Relaxed structures from a DFT study of an adlayer of CH2CHCH2 on Si-terminated MnP-type RhSi(011) (axes b < a < c)

They can include metastable forms and reference structures, such as a clean host or a free molecule. Learned potentials proposed many of the starting structures, and made any amorphous part.

A slab (C3H5Rh48Si48), relaxed in rev-vdW-DF2 with the first 48 atoms held:
104
Lattice="13.2151 0 0 -5.5688 11.9845 0 0 0 25" pbc="T T F"
Si 12.645 1.027 6
Si 5.431 1.414 6
Si 7.949 4.023 6
Si 0.735 4.41 6
Si 3.253 7.019 6
Si 9.255 7.406 6
Si -1.443 10.016 6
Si 4.559 10.403 6
Rh 10.353 0.718 6.726
Rh 1.421 2.201 6.726
Rh 5.657 3.714 6.726
Rh 9.94 5.197 6.726
Rh 0.961 6.71 6.726
Rh 5.244 8.194 6.726
Rh -3.735 9.707 6.726
Rh 0.548 11.19 6.726
Rh 3.475 0.243 6.992
Rh 7.711 1.756 6.992
Rh -1.221 3.239 6.992
Rh 3.015 4.752 6.992
Rh 7.298 6.235 6.992
Rh -1.681 7.748 6.992
Rh 2.602 9.231 6.992
Rh 6.838 10.744 6.992
Si 3.701 2.543 7.718
Si 9.702 2.93 7.718
Si -0.995 5.539 7.718
Si 5.006 5.926 7.718
Si 7.524 8.535 7.718
Si 0.31 8.922 7.718
Si 2.828 11.531 7.718
Si -4.386 11.918 7.718
Si 0.161 2.173 8.795
Si 6.162 2.559 8.795
Si 8.68 5.169 8.795
Si 1.466 5.556 8.795
Si 3.984 8.165 8.795
Si -3.23 8.552 8.795
Si -0.712 11.161 8.795
Si 5.289 11.548 8.795
Rh 6.848 0.35 9.521
Rh 11.084 1.863 9.521
Rh 2.152 3.346 9.521
Rh 6.388 4.859 9.521
Rh -2.544 6.343 9.521
Rh 1.692 7.856 9.521
Rh 5.975 9.339 9.521
Rh -3.004 10.852 9.521
Rh 4.224 1.399 9.735
Rh 8.438 2.921 9.734
Rh -0.471 4.39 9.729
Rh 3.734 5.905 9.714
Rh 8.06 7.393 9.697
Rh -0.953 8.914 9.735
Rh 3.357 10.384 9.728
Rh 7.567 11.903 9.736
Si 5.768 7.081 10.406
Si 9.127 0.707 10.48
Si 1.929 1.083 10.488
Si 4.443 3.702 10.508
Si 10.449 4.076 10.472
Si -0.278 6.699 10.48
Si 8.239 9.694 10.495
Si 1.06 10.075 10.473
Si 9.431 6.457 11.647
Si 2.271 6.757 11.644
Si 5.608 0.486 11.673
Si 11.72 0.773 11.673
Si 0.929 3.457 11.67
Si 6.97 3.804 11.709
Si 4.79 9.425 11.72
Si -2.398 9.782 11.674
Rh 7.122 6.157 12.126
Rh 3.029 4.562 12.248
Rh 2.445 9.143 12.238
Rh 3.312 0.17 12.268
Rh 7.712 1.583 12.259
Rh -1.38 3.16 12.251
Rh 4.491 7.124 12.329
Rh -1.686 7.572 12.265
Rh 6.833 10.545 12.287
Rh 0.723 1.17 12.508
Rh 5.032 2.663 12.539
Rh 9.228 4.159 12.484
Rh 0.311 5.632 12.505
Rh 8.825 8.615 12.488
Rh -0.157 10.158 12.488
Rh 4.147 11.621 12.499
Si 9.941 1.946 13.03
Si -1.997 5.336 13.032
Si 0.54 7.947 13.035
Si 1.845 11.327 13.015
Si 2.722 2.356 13.072
Si -4.167 10.921 13.065
Si 5.274 5.032 13.246
Si 6.524 8.21 13.229
C 5.441 5.486 15.255
C 5.216 6.896 15.312
H 4.172 7.232 15.276
C 6.219 7.908 15.252
H 6.438 5.137 15.552
H 7.218 7.632 15.614
H 5.897 8.902 15.586
H 4.627 4.878 15.67

A slab (C3H5Rh48Si48), relaxed in rev-vdW-DF2 with the first 48 atoms held:
104
Lattice="13.2151 0 0 -5.5688 11.9845 0 0 0 25" pbc="T T F"
Si 12.645 1.027 6
Si 5.431 1.414 6
Si 7.949 4.023 6
Si 0.735 4.41 6
Si 3.253 7.019 6
Si 9.255 7.406 6
Si -1.443 10.016 6
Si 4.559 10.403 6
Rh 10.353 0.718 6.726
Rh 1.421 2.201 6.726
Rh 5.657 3.714 6.726
Rh 9.94 5.197 6.726
Rh 0.961 6.71 6.726
Rh 5.244 8.194 6.726
Rh -3.735 9.707 6.726
Rh 0.548 11.19 6.726
Rh 3.475 0.243 6.992
Rh 7.711 1.756 6.992
Rh -1.221 3.239 6.992
Rh 3.015 4.752 6.992
Rh 7.298 6.235 6.992
Rh -1.681 7.748 6.992
Rh 2.602 9.231 6.992
Rh 6.838 10.744 6.992
Si 3.701 2.543 7.718
Si 9.702 2.93 7.718
Si -0.995 5.539 7.718
Si 5.006 5.926 7.718
Si 7.524 8.535 7.718
Si 0.31 8.922 7.718
Si 2.828 11.531 7.718
Si -4.386 11.918 7.718
Si 0.161 2.173 8.795
Si 6.162 2.559 8.795
Si 8.68 5.169 8.795
Si 1.466 5.556 8.795
Si 3.984 8.165 8.795
Si -3.23 8.552 8.795
Si -0.712 11.161 8.795
Si 5.289 11.548 8.795
Rh 6.848 0.35 9.521
Rh 11.084 1.863 9.521
Rh 2.152 3.346 9.521
Rh 6.388 4.859 9.521
Rh -2.544 6.343 9.521
Rh 1.692 7.856 9.521
Rh 5.975 9.339 9.521
Rh -3.004 10.852 9.521
Rh 4.223 1.394 9.717
Rh 8.44 2.921 9.732
Rh -0.473 4.391 9.728
Rh 3.746 5.915 9.733
Rh -0.955 8.916 9.725
Rh 3.347 10.383 9.729
Rh 7.569 11.907 9.727
Rh 8.056 7.401 9.752
Si 9.121 0.707 10.477
Si 1.934 1.076 10.469
Si 4.428 3.7 10.485
Si 10.446 4.079 10.473
Si -0.263 6.703 10.471
Si 5.752 7.074 10.489
Si 8.276 9.695 10.534
Si 1.051 10.073 10.472
Si 5.601 0.471 11.659
Si 11.698 0.773 11.653
Si 0.923 3.457 11.668
Si 6.995 3.794 11.663
Si 9.425 6.448 11.657
Si 2.321 6.787 11.664
Si 4.742 9.458 11.655
Si -2.465 9.809 11.694
Rh 3.308 0.18 12.228
Rh -1.387 3.16 12.242
Rh -1.684 7.567 12.233
Rh 7.705 1.581 12.257
Rh 3.011 4.574 12.266
Rh 7.119 6.149 12.27
Rh 2.435 9.164 12.251
Rh 6.859 10.557 12.251
Rh 0.696 1.16 12.46
Rh 5.011 2.645 12.507
Rh 9.229 4.164 12.494
Rh 0.32 5.636 12.494
Rh 4.539 7.17 12.514
Rh -0.183 10.154 12.476
Rh 4.133 11.623 12.498
Rh 8.844 8.57 12.602
Si 9.935 1.947 13.032
Si 2.701 2.319 13.05
Si -1.979 5.333 13.022
Si 0.539 7.951 13.016
Si 6.524 8.361 13.043
Si 1.819 11.332 13.031
Si 5.234 4.946 13.065
Si -4.173 11 13.294
H -2.497 8.772 14.673
H 9.117 6.915 14.902
C -3.552 9.002 14.863
C 8.779 7.95 14.974
C -3.892 10.435 15.11
H 7.799 8.105 15.432
H -3.082 10.994 15.597
H -4.829 10.555 15.675

A slab (C3H5Rh48Si48), relaxed in rev-vdW-DF2 with the first 48 atoms held:
104
Lattice="13.2151 0 0 -5.5688 11.9845 0 0 0 25" pbc="T T F"
Si 12.645 1.027 6
Si 5.431 1.414 6
Si 7.949 4.023 6
Si 0.735 4.41 6
Si 3.253 7.019 6
Si 9.255 7.406 6
Si -1.443 10.016 6
Si 4.559 10.403 6
Rh 10.353 0.718 6.726
Rh 1.421 2.201 6.726
Rh 5.657 3.714 6.726
Rh 9.94 5.197 6.726
Rh 0.961 6.71 6.726
Rh 5.244 8.194 6.726
Rh -3.735 9.707 6.726
Rh 0.548 11.19 6.726
Rh 3.475 0.243 6.992
Rh 7.711 1.756 6.992
Rh -1.221 3.239 6.992
Rh 3.015 4.752 6.992
Rh 7.298 6.235 6.992
Rh -1.681 7.748 6.992
Rh 2.602 9.231 6.992
Rh 6.838 10.744 6.992
Si 3.701 2.543 7.718
Si 9.702 2.93 7.718
Si -0.995 5.539 7.718
Si 5.006 5.926 7.718
Si 7.524 8.535 7.718
Si 0.31 8.922 7.718
Si 2.828 11.531 7.718
Si -4.386 11.918 7.718
Si 0.161 2.173 8.795
Si 6.162 2.559 8.795
Si 8.68 5.169 8.795
Si 1.466 5.556 8.795
Si 3.984 8.165 8.795
Si -3.23 8.552 8.795
Si -0.712 11.161 8.795
Si 5.289 11.548 8.795
Rh 6.848 0.35 9.521
Rh 11.084 1.863 9.521
Rh 2.152 3.346 9.521
Rh 6.388 4.859 9.521
Rh -2.544 6.343 9.521
Rh 1.692 7.856 9.521
Rh 5.975 9.339 9.521
Rh -3.004 10.852 9.521
Rh 4.224 1.394 9.732
Rh 8.443 2.922 9.733
Rh -0.47 4.387 9.717
Rh 3.743 5.92 9.729
Rh 8.054 7.387 9.727
Rh -0.957 8.909 9.741
Rh 3.356 10.383 9.722
Rh 7.567 11.906 9.731
Si 9.126 0.706 10.49
Si 1.932 1.076 10.479
Si 4.426 3.706 10.475
Si 10.461 4.087 10.478
Si -0.28 6.712 10.481
Si 5.754 7.075 10.472
Si 8.252 9.692 10.474
Si 1.078 10.061 10.452
Si -2.395 9.777 11.645
Si 5.623 0.464 11.672
Si 11.7 0.782 11.67
Si 0.908 3.428 11.653
Si 7.006 3.772 11.663
Si 9.49 6.409 11.695
Si 2.262 6.802 11.713
Si 4.734 9.45 11.663
Rh -1.398 3.144 12.23
Rh 3 4.572 12.241
Rh 7.144 6.151 12.237
Rh 2.438 9.147 12.233
Rh 3.319 0.16 12.259
Rh 7.711 1.563 12.266
Rh -1.7 7.579 12.301
Rh 6.841 10.554 12.257
Rh 0.297 5.59 12.404
Rh -0.166 10.133 12.408
Rh 0.719 1.153 12.501
Rh 5.008 2.64 12.498
Rh 9.227 4.142 12.456
Rh 4.53 7.152 12.487
Rh 8.841 8.616 12.487
Rh 4.146 11.624 12.505
Si 2.71 2.34 13.035
Si 5.237 4.948 13.02
Si 6.535 8.318 13.025
Si -4.151 10.924 13.038
Si 1.83 11.291 13.047
Si 9.943 1.948 13.071
Si 0.543 7.917 13.241
Si -1.963 5.304 13.261
C -1.643 7.507 14.574
H -2.345 8.32 14.793
C -2.15 6.128 14.966
C -0.206 7.83 14.989
H 9.995 6.143 15.228
H -0.131 8.815 15.48
H 0.234 7.064 15.645
H -1.583 5.661 15.786

A slab (C3H5Rh48Si48), relaxed in rev-vdW-DF2 with the first 48 atoms held:
104
Lattice="13.2151 0 0 -5.5688 11.9845 0 0 0 25" pbc="T T F"
Si 12.645 1.027 6
Si 5.431 1.414 6
Si 7.949 4.023 6
Si 0.735 4.41 6
Si 3.253 7.019 6
Si 9.255 7.406 6
Si -1.443 10.016 6
Si 4.559 10.403 6
Rh 10.353 0.718 6.726
Rh 1.421 2.201 6.726
Rh 5.657 3.714 6.726
Rh 9.94 5.197 6.726
Rh 0.961 6.71 6.726
Rh 5.244 8.194 6.726
Rh -3.735 9.707 6.726
Rh 0.548 11.19 6.726
Rh 3.475 0.243 6.992
Rh 7.711 1.756 6.992
Rh -1.221 3.239 6.992
Rh 3.015 4.752 6.992
Rh 7.298 6.235 6.992
Rh -1.681 7.748 6.992
Rh 2.602 9.231 6.992
Rh 6.838 10.744 6.992
Si 3.701 2.543 7.718
Si 9.702 2.93 7.718
Si -0.995 5.539 7.718
Si 5.006 5.926 7.718
Si 7.524 8.535 7.718
Si 0.31 8.922 7.718
Si 2.828 11.531 7.718
Si -4.386 11.918 7.718
Si 0.161 2.173 8.795
Si 6.162 2.559 8.795
Si 8.68 5.169 8.795
Si 1.466 5.556 8.795
Si 3.984 8.165 8.795
Si -3.23 8.552 8.795
Si -0.712 11.161 8.795
Si 5.289 11.548 8.795
Rh 6.848 0.35 9.521
Rh 11.084 1.863 9.521
Rh 2.152 3.346 9.521
Rh 6.388 4.859 9.521
Rh -2.544 6.343 9.521
Rh 1.692 7.856 9.521
Rh 5.975 9.339 9.521
Rh -3.004 10.852 9.521
Rh 4.221 1.395 9.733
Rh 8.441 2.916 9.729
Rh -0.47 4.39 9.732
Rh 8.047 7.388 9.719
Rh -0.949 8.912 9.729
Rh 3.356 10.383 9.725
Rh 7.567 11.909 9.716
Rh 3.757 5.938 9.771
Si 9.129 0.704 10.471
Si 1.925 1.079 10.487
Si 4.424 3.703 10.492
Si 10.449 4.075 10.476
Si -0.27 6.695 10.471
Si 5.75 7.101 10.515
Si 8.246 9.697 10.467
Si 1.058 10.076 10.472
Si 5.612 0.464 11.659
Si 11.719 0.786 11.658
Si 0.931 3.449 11.667
Si 7.012 3.783 11.655
Si 9.42 6.437 11.651
Si 2.306 6.757 11.66
Si 4.803 9.396 11.702
Si -2.389 9.784 11.666
Rh 7.114 6.167 12.218
Rh -1.692 7.562 12.238
Rh 2.442 9.151 12.229
Rh 6.856 10.569 12.224
Rh 3.314 0.16 12.267
Rh 7.72 1.572 12.251
Rh -1.377 3.162 12.258
Rh 3.012 4.549 12.293
Rh 0.723 1.162 12.508
Rh 5.024 2.631 12.505
Rh 9.232 4.15 12.495
Rh 0.317 5.629 12.498
Rh 8.837 8.607 12.457
Rh -0.156 10.155 12.498
Rh 4.153 11.604 12.478
Rh 4.483 7.134 12.597
Si 9.947 1.931 13.029
Si 5.27 4.935 13.037
Si -1.992 5.335 13.034
Si 0.513 7.944 12.999
Si 1.847 11.33 13.018
Si 2.715 2.331 13.067
Si -4.166 10.913 13.054
Si 6.6 8.333 13.277
H 3.277 8.758 14.742
C 3.584 7.711 14.78
H 2.793 6.966 14.891
C 4.891 7.387 15.067
C 6.021 8.356 15.111
H 5.116 6.357 15.361
H 5.694 9.378 15.355
H 6.827 8.05 15.793

A slab (C9H15Rh48Si48), relaxed in rev-vdW-DF2 with the first 48 atoms held:
120
Lattice="13.2151 0 0 -5.5688 11.9845 0 0 0 25" pbc="T T F"
Si 12.645 1.027 6
Si 5.431 1.414 6
Si 7.949 4.023 6
Si 0.735 4.41 6
Si 3.253 7.019 6
Si 9.255 7.406 6
Si -1.443 10.016 6
Si 4.559 10.403 6
Rh 10.353 0.718 6.726
Rh 1.421 2.201 6.726
Rh 5.657 3.714 6.726
Rh 9.94 5.197 6.726
Rh 0.961 6.71 6.726
Rh 5.244 8.194 6.726
Rh -3.735 9.707 6.726
Rh 0.548 11.19 6.726
Rh 3.475 0.243 6.992
Rh 7.711 1.756 6.992
Rh -1.221 3.239 6.992
Rh 3.015 4.752 6.992
Rh 7.298 6.235 6.992
Rh -1.681 7.748 6.992
Rh 2.602 9.231 6.992
Rh 6.838 10.744 6.992
Si 3.701 2.543 7.718
Si 9.702 2.93 7.718
Si -0.995 5.539 7.718
Si 5.006 5.926 7.718
Si 7.524 8.535 7.718
Si 0.31 8.922 7.718
Si 2.828 11.531 7.718
Si -4.386 11.918 7.718
Si 0.161 2.173 8.795
Si 6.162 2.559 8.795
Si 8.68 5.169 8.795
Si 1.466 5.556 8.795
Si 3.984 8.165 8.795
Si -3.23 8.552 8.795
Si -0.712 11.161 8.795
Si 5.289 11.548 8.795
Rh 6.848 0.35 9.521
Rh 11.084 1.863 9.521
Rh 2.152 3.346 9.521
Rh 6.388 4.859 9.521
Rh -2.544 6.343 9.521
Rh 1.692 7.856 9.521
Rh 5.975 9.339 9.521
Rh -3.004 10.852 9.521
Rh 4.241 1.403 9.706
Rh 8.436 2.938 9.703
Rh -0.463 4.392 9.73
Rh 8.063 7.398 9.709
Rh -0.952 8.922 9.736
Rh 3.372 10.393 9.746
Rh 3.753 5.936 9.751
Rh 7.571 11.933 9.755
Si 9.101 0.732 10.447
Si 1.961 1.079 10.461
Si 4.436 3.701 10.486
Si 10.453 4.074 10.464
Si -0.283 6.702 10.478
Si 5.785 7.066 10.454
Si 8.259 9.702 10.495
Si 1.054 10.087 10.483
Si 2.256 6.722 11.646
Si 5.639 0.422 11.712
Si 11.604 0.765 11.697
Si 0.934 3.402 11.714
Si 6.946 3.796 11.711
Si 9.424 6.443 11.663
Si 4.763 9.341 11.695
Si -2.437 9.796 11.733
Rh 3.299 0.165 12.172
Rh 7.703 1.565 12.156
Rh -1.405 3.128 12.22
Rh 3.001 4.517 12.197
Rh 7.115 6.148 12.165
Rh -1.698 7.559 12.249
Rh 2.406 9.105 12.185
Rh 6.811 10.517 12.196
Rh 0.625 1.092 12.428
Rh 9.202 4.136 12.444
Rh 4.461 7.06 12.431
Rh 4.095 11.502 12.419
Rh 5.01 2.609 12.473
Rh 0.297 5.604 12.489
Rh 8.826 8.616 12.485
Rh -0.173 10.143 12.488
Si -2.011 5.29 13.027
Si 0.531 7.927 13.056
Si 9.848 1.925 13.213
Si 2.726 2.271 13.235
Si 6.548 8.256 13.239
Si 1.833 11.335 13.241
Si 5.232 4.92 13.263
Si -4.173 10.937 13.252
C 0.96 1.133 14.736
C 4.787 7.088 14.74
C 3.986 11.828 14.709
H -0.079 1.468 14.832
H 3.741 7.409 14.825
H 4.726 11.033 14.854
C 10.023 1.229 15.002
C 2.005 2.146 15.028
C 5.822 8.112 15.034
C 2.56 11.463 15.029
C -4.346 11.673 15.044
C 5.064 5.648 15.055
H 11.08 1.269 15.306
H 1.591 3.131 15.288
H 5.396 9.083 15.327
H 4.201 5.16 15.536
H 2.483 10.471 15.5
H 8.004 11.189 15.524
H 7.615 0.234 15.643
H -3.436 11.513 15.642
H 9.403 1.778 15.727
H 5.975 5.499 15.654
H 2.759 1.831 15.765
H 6.588 7.797 15.759

A slab (C9H15Rh48Si48), relaxed in rev-vdW-DF2 with the first 48 atoms held:
120
Lattice="13.2151 0 0 -5.5688 11.9845 0 0 0 25" pbc="T T F"
Si 12.645 1.027 6
Si 5.431 1.414 6
Si 7.949 4.023 6
Si 0.735 4.41 6
Si 3.253 7.019 6
Si 9.255 7.406 6
Si -1.443 10.016 6
Si 4.559 10.403 6
Rh 10.353 0.718 6.726
Rh 1.421 2.201 6.726
Rh 5.657 3.714 6.726
Rh 9.94 5.197 6.726
Rh 0.961 6.71 6.726
Rh 5.244 8.194 6.726
Rh -3.735 9.707 6.726
Rh 0.548 11.19 6.726
Rh 3.475 0.243 6.992
Rh 7.711 1.756 6.992
Rh -1.221 3.239 6.992
Rh 3.015 4.752 6.992
Rh 7.298 6.235 6.992
Rh -1.681 7.748 6.992
Rh 2.602 9.231 6.992
Rh 6.838 10.744 6.992
Si 3.701 2.543 7.718
Si 9.702 2.93 7.718
Si -0.995 5.539 7.718
Si 5.006 5.926 7.718
Si 7.524 8.535 7.718
Si 0.31 8.922 7.718
Si 2.828 11.531 7.718
Si -4.386 11.918 7.718
Si 0.161 2.173 8.795
Si 6.162 2.559 8.795
Si 8.68 5.169 8.795
Si 1.466 5.556 8.795
Si 3.984 8.165 8.795
Si -3.23 8.552 8.795
Si -0.712 11.161 8.795
Si 5.289 11.548 8.795
Rh 6.848 0.35 9.521
Rh 11.084 1.863 9.521
Rh 2.152 3.346 9.521
Rh 6.388 4.859 9.521
Rh -2.544 6.343 9.521
Rh 1.692 7.856 9.521
Rh 5.975 9.339 9.521
Rh -3.004 10.852 9.521
Rh 4.226 1.4 9.736
Rh 8.442 2.927 9.73
Rh -0.453 4.398 9.74
Rh 3.746 5.94 9.744
Rh 8.064 7.391 9.704
Rh -0.953 8.923 9.702
Rh 3.36 10.383 9.729
Rh 7.577 11.927 9.755
Si -0.284 6.715 10.445
Si 9.122 0.707 10.474
Si 1.927 1.086 10.528
Si 4.432 3.71 10.483
Si 10.442 4.097 10.476
Si 5.782 7.071 10.452
Si 8.241 9.693 10.478
Si 1.063 10.065 10.466
Si -2.395 9.758 11.644
Si 5.595 0.436 11.669
Si 11.689 0.741 11.662
Si 0.952 3.33 11.672
Si 6.962 3.799 11.729
Si 9.466 6.405 11.706
Si 2.211 6.752 11.691
Si 4.773 9.391 11.711
Rh 7.7 1.557 12.233
Rh -1.423 3.119 12.173
Rh 3.001 4.531 12.183
Rh 7.125 6.149 12.165
Rh -1.677 7.54 12.151
Rh 2.428 9.115 12.216
Rh 6.829 10.513 12.249
Rh 3.287 0.16 12.25
Rh 0.276 5.493 12.416
Rh 4.451 7.079 12.415
Rh 5.014 2.614 12.472
Rh 9.216 4.147 12.485
Rh 8.836 8.588 12.46
Rh -0.177 10.116 12.455
Rh 4.137 11.594 12.482
Rh 0.651 1.109 12.594
Si 9.924 1.933 13.049
Si -4.144 10.883 13.045
Si 1.827 11.277 13.024
Si 5.221 4.942 13.242
Si -1.988 5.337 13.243
Si 0.465 7.9 13.216
Si 6.546 8.245 13.227
Si 2.774 2.339 13.291
H 0.01 2.881 14.609
C 0.156 5.818 14.713
C 4.783 7.119 14.727
C 0.665 2.032 14.83
H 3.745 7.457 14.817
H 12.216 0.66 14.865
H 0.883 5.013 14.866
C 0.08 0.79 14.958
C -1.277 5.483 15.035
C 5.043 5.676 15.034
C 0.645 7.197 15.003
C 5.83 8.13 15.02
C 2.103 2.338 15.1
H 1.705 7.223 15.298
H 5.418 9.117 15.276
H -4.939 11.956 15.43
H -1.378 4.51 15.54
H 4.178 5.191 15.513
H 2.251 3.296 15.619
H 5.951 5.516 15.635
H -1.781 6.265 15.623
H 2.602 1.533 15.662
H 0.04 7.754 15.735
H 6.583 7.815 15.756

A slab (C9H15Rh48Si48), relaxed in rev-vdW-DF2 with the first 48 atoms held:
120
Lattice="13.2151 0 0 -5.5688 11.9845 0 0 0 25" pbc="T T F"
Si 12.645 1.027 6
Si 5.431 1.414 6
Si 7.949 4.023 6
Si 0.735 4.41 6
Si 3.253 7.019 6
Si 9.255 7.406 6
Si -1.443 10.016 6
Si 4.559 10.403 6
Rh 10.353 0.718 6.726
Rh 1.421 2.201 6.726
Rh 5.657 3.714 6.726
Rh 9.94 5.197 6.726
Rh 0.961 6.71 6.726
Rh 5.244 8.194 6.726
Rh -3.735 9.707 6.726
Rh 0.548 11.19 6.726
Rh 3.475 0.243 6.992
Rh 7.711 1.756 6.992
Rh -1.221 3.239 6.992
Rh 3.015 4.752 6.992
Rh 7.298 6.235 6.992
Rh -1.681 7.748 6.992
Rh 2.602 9.231 6.992
Rh 6.838 10.744 6.992
Si 3.701 2.543 7.718
Si 9.702 2.93 7.718
Si -0.995 5.539 7.718
Si 5.006 5.926 7.718
Si 7.524 8.535 7.718
Si 0.31 8.922 7.718
Si 2.828 11.531 7.718
Si -4.386 11.918 7.718
Si 0.161 2.173 8.795
Si 6.162 2.559 8.795
Si 8.68 5.169 8.795
Si 1.466 5.556 8.795
Si 3.984 8.165 8.795
Si -3.23 8.552 8.795
Si -0.712 11.161 8.795
Si 5.289 11.548 8.795
Rh 6.848 0.35 9.521
Rh 11.084 1.863 9.521
Rh 2.152 3.346 9.521
Rh 6.388 4.859 9.521
Rh -2.544 6.343 9.521
Rh 1.692 7.856 9.521
Rh 5.975 9.339 9.521
Rh -3.004 10.852 9.521
Rh 4.241 1.397 9.701
Rh 8.441 2.938 9.704
Rh -0.465 4.385 9.719
Rh 3.743 5.923 9.728
Rh 8.057 7.391 9.733
Rh -0.957 8.914 9.744
Rh 3.369 10.397 9.745
Rh 7.568 11.93 9.746
Si 9.104 0.732 10.454
Si 1.959 1.074 10.45
Si 4.419 3.704 10.463
Si 10.465 4.08 10.48
Si -0.285 6.714 10.486
Si 5.759 7.063 10.477
Si 8.267 9.699 10.483
Si 1.068 10.069 10.462
Si 4.711 9.372 11.644
Si 5.646 0.423 11.709
Si 11.598 0.769 11.701
Si 0.934 3.382 11.705
Si 6.993 3.763 11.657
Si 9.483 6.405 11.706
Si 2.261 6.775 11.715
Si -2.438 9.796 11.701
Rh 3.307 0.16 12.161
Rh 7.704 1.549 12.159
Rh -1.407 3.119 12.215
Rh 2.989 4.548 12.215
Rh 7.137 6.137 12.237
Rh 2.399 9.12 12.192
Rh 6.809 10.512 12.189
Rh -1.707 7.577 12.304
Rh 0.625 1.079 12.42
Rh 9.217 4.127 12.435
Rh 0.293 5.57 12.399
Rh -0.178 10.136 12.422
Rh 4.086 11.514 12.431
Rh 4.996 2.605 12.45
Rh 4.525 7.125 12.493
Rh 8.835 8.616 12.492
Si 5.212 4.902 13.03
Si 6.533 8.311 13.055
Si 9.855 1.925 13.233
Si 2.719 2.262 13.215
Si 0.545 7.909 13.247
Si -4.149 10.944 13.243
Si -1.97 5.272 13.255
Si 1.818 11.305 13.254
C -1.661 7.499 14.57
C 0.961 1.12 14.713
C 3.953 11.833 14.74
H -0.081 1.44 14.829
H -2.37 8.305 14.797
H 4.687 11.021 14.827
C 10.011 1.22 15.033
C 1.997 2.149 15.001
C -2.16 6.116 14.957
C -0.229 7.83 14.99
C -4.323 11.663 15.035
C 2.53 11.473 15.052
H 9.984 6.124 15.214
H 11.068 1.246 15.336
H 1.571 3.132 15.25
H -0.162 8.818 15.476
H 2.455 10.486 15.535
H -5.182 11.17 15.518
H 7.576 0.253 15.645
H -3.413 11.525 15.639
H 9.396 1.785 15.749
H 2.749 1.851 15.748
H 0.21 7.07 15.656
H -1.593 5.656 15.783

A slab (C9H15Rh48Si48), relaxed in rev-vdW-DF2 with the first 48 atoms held:
120
Lattice="13.2151 0 0 -5.5688 11.9845 0 0 0 25" pbc="T T F"
Si 12.645 1.027 6
Si 5.431 1.414 6
Si 7.949 4.023 6
Si 0.735 4.41 6
Si 3.253 7.019 6
Si 9.255 7.406 6
Si -1.443 10.016 6
Si 4.559 10.403 6
Rh 10.353 0.718 6.726
Rh 1.421 2.201 6.726
Rh 5.657 3.714 6.726
Rh 9.94 5.197 6.726
Rh 0.961 6.71 6.726
Rh 5.244 8.194 6.726
Rh -3.735 9.707 6.726
Rh 0.548 11.19 6.726
Rh 3.475 0.243 6.992
Rh 7.711 1.756 6.992
Rh -1.221 3.239 6.992
Rh 3.015 4.752 6.992
Rh 7.298 6.235 6.992
Rh -1.681 7.748 6.992
Rh 2.602 9.231 6.992
Rh 6.838 10.744 6.992
Si 3.701 2.543 7.718
Si 9.702 2.93 7.718
Si -0.995 5.539 7.718
Si 5.006 5.926 7.718
Si 7.524 8.535 7.718
Si 0.31 8.922 7.718
Si 2.828 11.531 7.718
Si -4.386 11.918 7.718
Si 0.161 2.173 8.795
Si 6.162 2.559 8.795
Si 8.68 5.169 8.795
Si 1.466 5.556 8.795
Si 3.984 8.165 8.795
Si -3.23 8.552 8.795
Si -0.712 11.161 8.795
Si 5.289 11.548 8.795
Rh 6.848 0.35 9.521
Rh 11.084 1.863 9.521
Rh 2.152 3.346 9.521
Rh 6.388 4.859 9.521
Rh -2.544 6.343 9.521
Rh 1.692 7.856 9.521
Rh 5.975 9.339 9.521
Rh -3.004 10.852 9.521
Rh 4.242 1.406 9.741
Rh 8.434 2.938 9.7
Rh -0.466 4.392 9.728
Rh 3.744 5.931 9.707
Rh -0.953 8.919 9.728
Rh 3.365 10.396 9.746
Rh 7.569 11.914 9.733
Rh 8.062 7.404 9.756
Si 9.111 0.735 10.447
Si 4.416 3.725 10.446
Si 1.933 1.083 10.483
Si 10.45 4.071 10.466
Si -0.266 6.699 10.473
Si 5.763 7.056 10.483
Si 8.272 9.699 10.538
Si 1.052 10.075 10.477
Si 4.732 9.378 11.642
Si 5.633 0.371 11.692
Si 11.646 0.78 11.705
Si 0.947 3.417 11.725
Si 6.94 3.792 11.698
Si 9.415 6.428 11.671
Si 2.302 6.753 11.655
Si -2.465 9.785 11.695
Rh 7.696 1.552 12.146
Rh 3.292 0.154 12.194
Rh -1.393 3.135 12.216
Rh 3.017 4.54 12.165
Rh -1.688 7.542 12.227
Rh 2.405 9.123 12.194
Rh 6.84 10.535 12.244
Rh 7.11 6.126 12.255
Rh 4.984 2.528 12.411
Rh 4.1 11.515 12.42
Rh 0.684 1.153 12.464
Rh 9.201 4.128 12.451
Rh 0.314 5.606 12.483
Rh 4.52 7.119 12.477
Rh -0.187 10.125 12.48
Rh 8.838 8.56 12.606
Si -1.999 5.282 13.024
Si 0.545 7.923 13.051
Si 6.511 8.31 13.053
Si 9.856 1.917 13.206
Si 5.169 4.896 13.237
Si 1.834 11.327 13.243
Si 2.715 2.322 13.253
Si -4.172 11.002 13.286
C 4.87 2.818 14.738
H -2.484 8.79 14.651
C 3.978 11.827 14.712
H 5.596 1.997 14.797
H 4.698 11.004 14.811
H 9.171 6.9 14.891
C -3.541 8.999 14.853
C 10.059 1.209 14.996
C 5.378 4.18 15.027
C 8.813 7.928 14.972
C 2.549 11.489 15.037
C 3.448 2.47 15.051
C -3.906 10.425 15.106
H 11.132 1.227 15.238
H 6.452 4.201 15.262
H 7.832 8.062 15.433
H 3.363 1.485 15.534
H 2.459 10.508 15.528
H 7.615 0.28 15.637
H 2.931 3.239 15.644
H -3.108 10.986 15.611
H 9.482 1.774 15.743
H -4.852 10.523 15.661
H 4.8 4.743 15.775
